Relaxed structures: amorphous Ta0.8Ti0.2O2.4 on 4H-SiC

The learned potential PET-MAD made the insulator by melting and quenching. DFT then relaxed each cell, the stacks only partly.

A periodic stack with two interfaces, and hydrogen caps where the channel is cut (C120H24O72Si120Ta20Ti5), relaxed in r2SCAN:
361
Lattice="9.2284 5.328 0 -9.2284 5.328 0 0 0 44.9692" pbc="T T T"
Si 0.005 0.011 0.033
Si -4.624 2.679 0.04
Si 4.599 2.702 -0.002
Si -3.09 5.349 0.028
Si -0.011 5.344 -0.001
Si 3.064 5.337 0.012
Si 6.166 5.355 0.01
Si -1.573 8.021 0.024
C -3.088 1.791 0.626
C 0.011 1.797 0.6
C 3.079 1.782 0.603
C -1.549 4.431 0.576
C 1.528 4.46 0.648
C 4.62 4.467 0.625
C -3.103 7.121 0.627
C -0.039 7.117 0.636
C 3.061 7.117 0.594
C 1.542 9.762 0.559
C -4.62 4.449 0.659
C 7.697 4.465 0.653
Si -3.078 1.778 2.517
Si 0.003 1.783 2.505
Si -4.616 4.441 2.527
Si -1.539 4.434 2.497
Si 1.536 4.443 2.517
Si 4.617 4.445 2.514
Si 7.692 4.443 2.525
Si -6.149 7.103 2.505
Si -3.083 7.106 2.517
Si -0.007 7.107 2.512
Si 3.072 7.105 2.503
Si 1.54 9.763 2.492
C -1.538 0.888 3.142
C 1.538 0.888 3.142
C -6.152 3.552 3.142
C -3.076 3.552 3.142
C 0 3.552 3.142
C 3.076 3.552 3.142
C 6.152 3.552 3.142
C -4.614 6.216 3.142
C -1.538 6.216 3.142
C 1.538 6.216 3.142
C 4.614 6.216 3.142
C 0 8.88 3.142
Si -1.538 0.888 5.036
Si 1.538 0.888 5.036
Si -6.152 3.552 5.036
Si -3.076 3.552 5.036
Si 0 3.552 5.036
Si 3.076 3.552 5.036
Si 6.152 3.552 5.036
Si -4.614 6.216 5.036
Si -1.538 6.216 5.036
Si 1.538 6.216 5.036
Si 4.614 6.216 5.036
Si 0 8.88 5.036
C -3.076 1.776 5.666
C 0 1.776 5.666
C 3.076 1.776 5.666
C -7.69 4.44 5.666
C -4.614 4.44 5.666
C -1.538 4.44 5.666
C 1.538 4.44 5.666
C 4.614 4.44 5.666
C 7.69 4.44 5.666
C -3.076 7.104 5.666
C 0 7.104 5.666
C 3.076 7.104 5.666
Si -3.076 1.776 7.554
Si 0 1.776 7.554
Si 3.076 1.776 7.554
Si -7.69 4.44 7.554
Si -4.614 4.44 7.554
Si -1.538 4.44 7.554
Si 1.538 4.44 7.554
Si 4.614 4.44 7.554
Si 7.69 4.44 7.554
Si -3.076 7.104 7.554
Si 0 7.104 7.554
Si 3.076 7.104 7.554
C 0 0 8.178
C -4.614 2.664 8.178
C -1.538 2.664 8.178
C 1.538 2.664 8.178
C 4.614 2.664 8.178
C -6.152 5.328 8.178
C -3.076 5.328 8.178
C 0 5.328 8.178
C 3.076 5.328 8.178
C 6.152 5.328 8.178
C -1.538 7.992 8.178
C 1.538 7.992 8.178
Si 0 0 10.071
Si -4.614 2.664 10.071
Si -1.538 2.664 10.071
Si 1.538 2.664 10.071
Si 4.614 2.664 10.071
Si -6.152 5.328 10.071
Si -3.076 5.328 10.071
Si 0 5.328 10.071
Si 3.076 5.328 10.071
Si 6.152 5.328 10.071
Si -1.538 7.992 10.071
Si 1.538 7.992 10.071
C -3.076 1.776 10.702
C 0 1.776 10.702
C 3.076 1.776 10.702
C -7.69 4.44 10.702
C -4.614 4.44 10.702
C -1.538 4.44 10.702
C 1.538 4.44 10.702
C 4.614 4.44 10.702
C 7.69 4.44 10.702
C -3.076 7.104 10.702
C 0 7.104 10.702
C 3.076 7.104 10.702
H -3.076 1.776 11.772
H 0 1.776 11.772
H 3.076 1.776 11.772
H -7.69 4.44 11.772
H -4.614 4.44 11.772
H -1.538 4.44 11.772
H 1.538 4.44 11.772
H 4.614 4.44 11.772
H 7.69 4.44 11.772
H -3.076 7.104 11.772
H 0 7.104 11.772
H 3.076 7.104 11.772
H -3.076 1.776 15.632
H 0 1.776 15.632
H 3.076 1.776 15.632
H -7.69 4.44 15.632
H -4.614 4.44 15.632
H -1.538 4.44 15.632
H 1.538 4.44 15.632
H 4.614 4.44 15.632
H 7.69 4.44 15.632
H -3.076 7.104 15.632
H 0 7.104 15.632
H 3.076 7.104 15.632
C -3.076 1.776 16.702
C 0 1.776 16.702
C 3.076 1.776 16.702
C -7.69 4.44 16.702
C -4.614 4.44 16.702
C -1.538 4.44 16.702
C 1.538 4.44 16.702
C 4.614 4.44 16.702
C 7.69 4.44 16.702
C -3.076 7.104 16.702
C 0 7.104 16.702
C 3.076 7.104 16.702
Si 0 0 17.333
Si -4.614 2.664 17.333
Si -1.538 2.664 17.333
Si 1.538 2.664 17.333
Si 4.614 2.664 17.333
Si -6.152 5.328 17.333
Si -3.076 5.328 17.333
Si 0 5.328 17.333
Si 3.076 5.328 17.333
Si 6.152 5.328 17.333
Si -1.538 7.992 17.333
Si 1.538 7.992 17.333
C 0 0 19.227
C -4.614 2.664 19.227
C -1.538 2.664 19.227
C 1.538 2.664 19.227
C 4.614 2.664 19.227
C -6.152 5.328 19.227
C -3.076 5.328 19.227
C 0 5.328 19.227
C 3.076 5.328 19.227
C 6.152 5.328 19.227
C -1.538 7.992 19.227
C 1.538 7.992 19.227
Si -3.076 1.776 19.85
Si 0 1.776 19.85
Si 3.076 1.776 19.85
Si -7.69 4.44 19.85
Si -4.614 4.44 19.85
Si -1.538 4.44 19.85
Si 1.538 4.44 19.85
Si 4.614 4.44 19.85
Si 7.69 4.44 19.85
Si -3.076 7.104 19.85
Si 0 7.104 19.85
Si 3.076 7.104 19.85
C -3.076 1.776 21.738
C 0 1.776 21.738
C 3.076 1.776 21.738
C -7.69 4.44 21.738
C -4.614 4.44 21.738
C -1.538 4.44 21.738
C 1.538 4.44 21.738
C 4.614 4.44 21.738
C 7.69 4.44 21.738
C -3.076 7.104 21.738
C 0 7.104 21.738
C 3.076 7.104 21.738
Si -1.538 0.888 22.369
Si 1.538 0.888 22.369
Si -6.152 3.552 22.369
Si -3.076 3.552 22.369
Si 0 3.552 22.369
Si 3.076 3.552 22.369
Si 6.152 3.552 22.369
Si -4.614 6.216 22.369
Si -1.538 6.216 22.369
Si 1.538 6.216 22.369
Si 4.614 6.216 22.369
Si 0 8.88 22.369
C -1.538 0.888 24.262
C 1.538 0.888 24.262
C -6.152 3.552 24.262
C -3.076 3.552 24.262
C 0 3.552 24.262
C 3.076 3.552 24.262
C 6.152 3.552 24.262
C -4.614 6.216 24.262
C -1.538 6.216 24.262
C 1.538 6.216 24.262
C 4.614 6.216 24.262
C 0 8.88 24.262
Si -0.005 1.772 24.885
Si -7.695 4.444 24.882
Si -4.61 4.434 24.906
Si -1.529 4.429 24.936
Si 1.539 4.44 24.876
Si 4.612 4.436 24.877
Si 7.689 4.447 24.887
Si -6.149 7.099 24.885
Si -3.071 7.097 24.862
Si 0.008 7.094 24.896
Si 3.081 7.099 24.912
Si 6.143 7.106 24.927
C -0.002 1.759 26.746
C -7.7 4.445 26.75
C 1.552 4.425 26.737
C 4.612 4.412 26.741
C -3.043 7.076 26.726
C -4.604 4.431 26.82
C 7.686 4.451 26.775
C -6.132 7.086 26.787
C 0.024 7.079 26.807
C 3.078 7.084 26.828
C -1.511 4.405 26.89
C 6.124 7.1 26.852
Si 1.534 2.644 27.318
Si -4.568 7.964 27.348
Si -1.513 8.001 27.292
Si -0.001 0.007 27.418
Si -6.169 5.315 27.38
Si -3.056 5.318 27.409
Si 3.08 5.277 27.395
Si 6.122 5.302 27.42
Si 1.541 8.014 27.39
Si -1.525 2.584 27.504
Si 0.069 5.293 27.482
Si 4.588 7.993 27.498
O 1.486 2.681 28.936
O -0.048 0.062 29.043
O 3.098 5.086 29.048
O -6.22 5.187 29.026
O 5.926 5.193 29.037
O -4.322 7.946 28.98
O -1.52 8.016 28.956
O 1.603 8.201 29.012
O -1.501 2.294 29.098
O 0.344 5.221 29.111
O -3.047 5.497 29.079
O -4.864 2.823 29.183
Ta -6.281 3.67 30.149
Ti 4.604 4.369 30.059
Ta -2.603 7.051 30.069
Ta 1.359 3.99 30.326
Ti -0.453 1.308 30.375
O -0.054 3.079 31.048
O 1.355 1.053 31.068
O 3.067 3.486 31.054
O -3.491 8.208 31.223
O -1.186 6.597 31.27
O 1.823 7.83 31.453
O 4.85 5.169 31.632
O -5.955 4.726 31.722
O 8.088 5.65 31.84
O 1.192 5.109 32.114
Ta 0.455 6.907 32.22
Ta -6.949 6.268 32.605
Ta 4.78 3.622 32.846
O -5.199 7.192 33.091
O 1.587 2.694 33.386
O -0.303 8.295 33.351
O -8.283 5.393 33.604
O 6.432 3.999 33.653
Ta 8.171 5.009 33.657
O 3.493 4.518 33.911
Ta 1.618 4.383 34.14
O 0.792 6.291 34.108
O -1.866 1.177 34.475
Ta -0.019 7.751 35.342
O 0.444 3.744 35.534
O -0.659 9.49 35.475
O -2.641 4.024 35.671
Ta -2.883 2.154 35.805
O -1.273 6.575 35.999
O 4.482 7.057 36.028
O 2.409 4.995 36.081
O 1.578 7.695 36.319
Ti -2.17 5.196 37.069
Ta 2.997 6.568 37.183
O -2.206 1.706 37.335
Ta 0.993 4.178 37.362
O -0.814 4.36 37.824
O -3.556 4.361 38.118
O 4.129 5.424 38.289
O 1.508 5.744 38.258
O 1.374 2.686 38.428
O -2.23 6.603 38.398
O 3.311 8.096 38.519
O -7.138 5.388 38.671
O 6.497 3.99 38.775
O 0.057 8.522 38.957
Ta -4.168 3.34 39.501
Ta -1.717 7.879 39.545
Ti 5.345 5.137 39.564
Ta 1.736 9.011 39.661
Ta 1.405 1.351 39.872
O 5.681 6.93 39.907
O -5.556 4.192 40.644
O -0.317 1.745 40.751
O 2.014 7.499 40.787
O 2.726 2.146 40.891
O -8.143 4.959 40.882
O -0.58 6.897 40.941
O -3.031 7.633 40.95
O -3.173 4.027 40.988
O 4.509 4.365 41.096
O 7.225 4.745 41.141
O 1.612 4.778 41.194
Ta 0.878 6.454 41.932
Ta 2.887 3.746 42.069
Ta -1.242 0.87 42.157
Ta -4.513 4.385 42.345
Ti -3.071 8.851 42.255
O -0.059 0.08 43.333
O -1.581 2.4 43.289
O -4.593 2.809 43.331
O 1.739 2.813 43.34
O 4.57 2.912 43.301
O -5.963 5.277 43.298
O 3.016 5.259 43.346
O 6.306 5.363 43.332
O 1.358 7.785 43.306
O -3.217 5.343 43.355
O 0.019 5.418 43.354
O -1.8 8.139 43.377
Si -1.55 2.645 44.931
Si -6.137 5.335 44.94
Si 1.49 7.962 44.917
Si 1.558 2.702 44.964
